Relaxed point defects in WZr4C5 (C2/m)

Each is one defect in a periodic cell, named by the atoms that it adds and removes. Nearby atoms may have rearranged, and its site needn't be the most stable one. Unless it was free, the lattice is the bulk crystal's, which may come from another functional.

One C vacancy (C39W8Zr32), relaxed in r2SCAN:
79
Lattice="3.9573 -6.5426 -6.9719 -3.9573 -6.5426 6.9719 -2.9388 0 -13.9283" pbc="T T T"
C -0.96 -9.812 -17.409
C -0.953 -6.543 -17.416
C -0.96 -3.273 -17.409
Zr 0.032 -6.543 -15.294
C -1.555 -8.163 -14.589
C -1.555 -4.922 -14.589
W -2.924 -6.543 -13.941
C 1.139 -6.543 -13.292
Zr -0.465 -8.165 -12.553
Zr -0.465 -4.92 -12.553
C -1.979 -9.814 -11.928
C -1.974 -6.543 -11.923
C -1.979 -3.271 -11.928
Zr 2.021 -6.543 -11.187
Zr -3.426 -11.444 -11.138
Zr -3.413 -8.186 -11.144
Zr -3.413 -4.899 -11.144
Zr -3.426 -1.641 -11.138
C 0.507 -8.175 -10.448
C 0.507 -4.91 -10.448
Zr -0.987 -6.543 -9.756
Zr -0.985 -9.824 -9.743
Zr -0.985 -3.261 -9.743
C -2.434 -8.176 -8.958
C 2.995 -6.543 -8.971
C -2.434 -4.909 -8.958
C -2.42 -11.448 -8.945
C -2.42 -1.637 -8.945
Zr -4.002 -9.808 -8.336
Zr 1.455 -8.164 -8.338
Zr -3.951 -6.543 -8.33
Zr 1.455 -4.921 -8.338
Zr -4.002 -3.277 -8.336
C -0.08 -9.823 -7.625
C -5.505 -8.153 -7.617
C -0.085 -6.543 -7.623
C -5.505 -4.932 -7.617
C -0.08 -3.262 -7.625
W -1.455 -8.185 -6.981
W -6.846 -6.543 -6.965
W -1.455 -4.9 -6.981
W -1.577 -11.28 -6.914
W -1.577 -1.805 -6.914
C -2.865 -9.823 -6.303
C 2.578 -8.191 -6.31
C -2.852 -6.543 -6.311
C 2.578 -4.895 -6.31
C -2.865 -3.262 -6.303
Zr 1.014 -9.824 -5.6
Zr -4.393 -8.192 -5.6
Zr 1.036 -6.543 -5.602
Zr -4.393 -4.893 -5.6
Zr 1.014 -3.261 -5.6
C -0.508 -11.453 -4.997
C -0.499 -8.173 -4.969
C -0.499 -4.912 -4.969
C -0.508 -1.633 -4.997
C -5.908 -6.543 -4.919
Zr -1.951 -9.815 -4.162
Zr -1.945 -6.543 -4.174
Zr -1.951 -3.27 -4.162
C -3.45 -8.168 -3.465
C -3.45 -4.918 -3.465
Zr -4.946 -6.543 -2.856
Zr 0.469 -11.447 -2.775
Zr 0.496 -8.171 -2.798
Zr 0.496 -4.914 -2.798
Zr 0.469 -1.638 -2.775
C -0.984 -9.805 -2.004
C -0.964 -6.543 -2.008
C -0.984 -3.28 -2.004
Zr -2.41 -8.241 -1.391
Zr -2.41 -4.844 -1.391
W -0.024 -9.828 0.034
W -0.024 -3.257 0.034
C -1.392 -8.185 0.662
C -1.392 -4.9 0.662
Zr -2.875 -6.543 1.406
C -2.003 -6.543 3.437
